Relaxed structures: P63/mmc Mg(10-10) on C2/m TaAs2(20-1)

7 cells of Mg(10-10) on 5 of TaAs2(20-1), with [1-216] along [152]; the film is strained by +1.1% and −0.5% in the plane and −0.1% along its normal. The learned potential PET-MAD placed the film on the substrate, for up to three pairs of terminations. DFT then relaxed up to 6 Å on each side of the interface, with the rest of the substrate held and the rest of the film rigid, and the same atoms of each slab alone.

The interface (As60Mg70Ta30), relaxed in r2SCAN+rVV10:
160
Lattice="-8.5153 -6.8015 0 8.5153 -6.8015 0 0 0 38.4" pbc="T T F"
As -6.811 -7.466 6.562
As -3.405 -7.466 6.562
As 0.001 -7.466 6.562
As 3.407 -7.466 6.562
As 6.813 -7.466 6.562
As 0.001 -11.226 6.766
As -5.108 -4.424 6.766
As -1.702 -4.424 6.766
As 1.704 -4.424 6.766
As 5.11 -4.424 6.766
Ta -5.112 -9.343 7.448
Ta -1.706 -9.343 7.448
Ta 1.7 -9.343 7.448
Ta 5.106 -9.343 7.448
Ta -0.003 -2.541 7.448
Ta 0 -13.333 8.481
Ta -5.11 -6.531 8.481
Ta -1.703 -6.531 8.481
Ta 1.703 -6.531 8.481
Ta 5.109 -6.531 8.481
As -1.705 -11.394 9.084
As 1.701 -11.394 9.084
As -3.408 -4.592 9.084
As -0.002 -4.592 9.084
As 3.404 -4.592 9.084
As -3.405 -8.493 9.345
As 0.001 -8.493 9.345
As 3.407 -8.493 9.345
As -1.702 -1.692 9.345
As 1.704 -1.692 9.345
As 0 -13.6 11.207
As -5.109 -6.798 11.207
As -1.703 -6.798 11.207
As 1.703 -6.798 11.207
As 5.109 -6.798 11.207
As -1.703 -10.709 11.427
As 1.703 -10.709 11.427
As -3.406 -3.907 11.427
As 0 -3.907 11.427
As 3.406 -3.907 11.427
Ta -3.406 -8.758 12.027
Ta 0 -8.758 12.027
Ta 3.406 -8.758 12.027
Ta -1.703 -1.956 12.027
Ta 1.703 -1.956 12.027
Ta -6.812 -5.959 13.13
Ta -3.406 -5.959 13.13
Ta 0 -5.959 13.13
Ta 3.406 -5.959 13.13
Ta 6.812 -5.959 13.13
As -3.406 -10.809 13.73
As 0 -10.809 13.73
As 3.406 -10.809 13.73
As -1.703 -4.008 13.73
As 1.703 -4.008 13.73
As 1.704 -7.909 13.946
As -5.108 -7.906 13.95
As -1.703 -7.905 13.959
As 5.108 -7.909 13.956
As 0.001 -1.109 13.954
As -6.816 -6.238 15.818
As -3.4 -6.239 15.844
As 0.001 -6.229 15.83
As 3.409 -6.231 15.817
As 6.822 -6.248 15.821
As -3.395 -10.132 16.06
As -0.001 -10.124 16.064
As 3.41 -10.146 16.063
As -1.713 -3.342 16.082
As 1.699 -3.334 16.063
Ta 1.718 -8.189 16.644
Ta -5.095 -8.189 16.656
Ta -1.706 -8.194 16.689
Ta 5.108 -8.196 16.677
Ta -0.011 -1.412 16.677
Ta -0.009 -12.165 17.711
Ta -5.107 -5.397 17.748
Ta -1.696 -5.388 17.737
Ta 1.694 -5.364 17.746
Ta 5.128 -5.391 17.7
As 3.426 -3.503 18.408
As 1.742 -10.312 18.465
As -6.838 -7.343 18.506
As 0.057 -7.331 18.532
As -3.462 -3.486 18.473
As -1.753 -10.32 18.57
As 3.376 -7.277 18.562
As 6.867 -7.284 18.592
As -0.003 -3.513 18.62
As -3.389 -7.29 18.654
Mg 0.088 -9.646 20.359
Mg -5.814 -8.771 20.439
Mg 5.111 -7.914 20.423
Mg -7.078 -5.655 20.428
Mg 3.814 -5.045 20.43
Mg -2.019 -3.928 20.527
Mg -1.24 -6.756 20.616
Mg -1.636 -12.174 20.701
Mg 3.286 -10.222 20.791
Mg -2.909 -9.276 20.944
Mg -0.283 -1.476 20.871
Mg 1.938 -7.308 20.963
Mg 0.909 -4.44 21.038
Mg -4.153 -6.239 21.077
Mg 0.792 -11.143 22.997
Mg -0.426 -8.28 23.049
Mg -6.49 -7.279 23.017
Mg 4.499 -6.335 23.004
Mg 3.268 -3.407 23.025
Mg -2.81 -2.432 23.034
Mg -1.622 -5.327 23.117
Mg -2.232 -10.698 23.788
Mg 2.645 -8.748 23.764
Mg -3.456 -7.77 23.796
Mg 7.521 -6.799 23.758
Mg 1.436 -5.852 23.839
Mg -4.681 -4.828 23.838
Mg 0.24 -2.906 23.791
Mg 0.205 -9.713 25.694
Mg -5.878 -8.741 25.694
Mg 5.071 -7.769 25.694
Mg -1.012 -6.798 25.694
Mg -7.094 -5.826 25.694
Mg 3.854 -4.855 25.694
Mg -2.228 -3.883 25.694
Mg -1.62 -12.142 26.6
Mg 3.246 -10.199 26.6
Mg -2.836 -9.227 26.6
Mg 2.03 -7.284 26.6
Mg -4.053 -6.312 26.6
Mg 0.813 -4.369 26.6
Mg -0.403 -1.454 26.6
Mg 0.815 -11.167 28.454
Mg -0.401 -8.252 28.454
Mg -6.484 -7.281 28.454
Mg 4.465 -6.309 28.454
Mg -1.618 -5.338 28.454
Mg 3.248 -3.394 28.454
Mg -2.834 -2.423 28.454
Mg -2.228 -10.684 29.297
Mg 2.638 -8.741 29.297
Mg -3.445 -7.769 29.297
Mg 7.504 -6.798 29.297
Mg 1.421 -5.826 29.297
Mg -4.661 -4.854 29.297
Mg 0.205 -2.911 29.297
Mg 0.205 -9.712 31.228
Mg -5.878 -8.74 31.228
Mg 5.071 -7.769 31.228
Mg -1.012 -6.797 31.228
Mg -7.094 -5.825 31.228
Mg 3.854 -4.854 31.228
Mg -2.228 -3.882 31.228
Mg -1.619 -12.142 31.98
Mg 3.246 -10.198 31.98
Mg -2.836 -9.227 31.98
Mg 2.03 -7.284 31.98
Mg -4.052 -6.312 31.98
Mg 0.813 -4.369 31.98
Mg -0.403 -1.454 31.98

The strained slab of P63/mmc Mg(10-10) alone (Mg70), relaxed in r2SCAN+rVV10:
70
Lattice="-8.5153 -6.8015 0 8.5153 -6.8015 0 0 0 25.6" pbc="T T F"
Mg 0.221 -9.709 7.006
Mg -5.861 -8.738 7.006
Mg 5.087 -7.766 7.007
Mg -0.995 -6.795 7.005
Mg -7.077 -5.823 7.006
Mg 3.871 -4.851 7.006
Mg -2.212 -3.88 7.006
Mg -1.604 -12.139 7.723
Mg 3.262 -10.195 7.723
Mg -2.82 -9.223 7.723
Mg 2.046 -7.28 7.723
Mg -4.037 -6.309 7.723
Mg 0.829 -4.365 7.723
Mg -0.387 -1.45 7.723
Mg 0.827 -11.168 9.694
Mg -0.389 -8.253 9.694
Mg -6.471 -7.281 9.694
Mg 4.477 -6.31 9.694
Mg -1.605 -5.338 9.694
Mg 3.261 -3.395 9.694
Mg -2.822 -2.423 9.694
Mg -2.214 -10.682 10.506
Mg 2.652 -8.739 10.506
Mg -3.43 -7.767 10.506
Mg 7.518 -6.796 10.506
Mg 1.436 -5.824 10.506
Mg -4.647 -4.852 10.506
Mg 0.219 -2.909 10.506
Mg 0.218 -9.711 12.347
Mg -5.864 -8.74 12.347
Mg 5.084 -7.768 12.347
Mg -0.998 -6.797 12.347
Mg -7.08 -5.825 12.347
Mg 3.868 -4.853 12.347
Mg -2.215 -3.882 12.347
Mg -1.606 -12.141 13.253
Mg 3.26 -10.197 13.253
Mg -2.823 -9.226 13.253
Mg 2.043 -7.282 13.253
Mg -4.039 -6.311 13.253
Mg 0.827 -4.367 13.253
Mg -0.39 -1.453 13.253
Mg 0.829 -11.166 15.107
Mg -0.388 -8.251 15.107
Mg -6.47 -7.28 15.107
Mg 4.478 -6.308 15.107
Mg -1.604 -5.336 15.107
Mg 3.262 -3.393 15.107
Mg -2.821 -2.421 15.107
Mg -2.215 -10.683 15.95
Mg 2.651 -8.74 15.95
Mg -3.431 -7.768 15.95
Mg 7.517 -6.796 15.95
Mg 1.435 -5.825 15.95
Mg -4.647 -4.853 15.95
Mg 0.218 -2.91 15.95
Mg 0.219 -9.711 17.881
Mg -5.864 -8.739 17.881
Mg 5.084 -7.767 17.881
Mg -0.998 -6.796 17.881
Mg -7.08 -5.824 17.881
Mg 3.868 -4.852 17.881
Mg -2.215 -3.881 17.881
Mg -1.606 -12.14 18.633
Mg 3.26 -10.197 18.633
Mg -2.822 -9.226 18.633
Mg 2.043 -7.282 18.633
Mg -4.039 -6.311 18.633
Mg 0.827 -4.367 18.633
Mg -0.389 -1.452 18.633
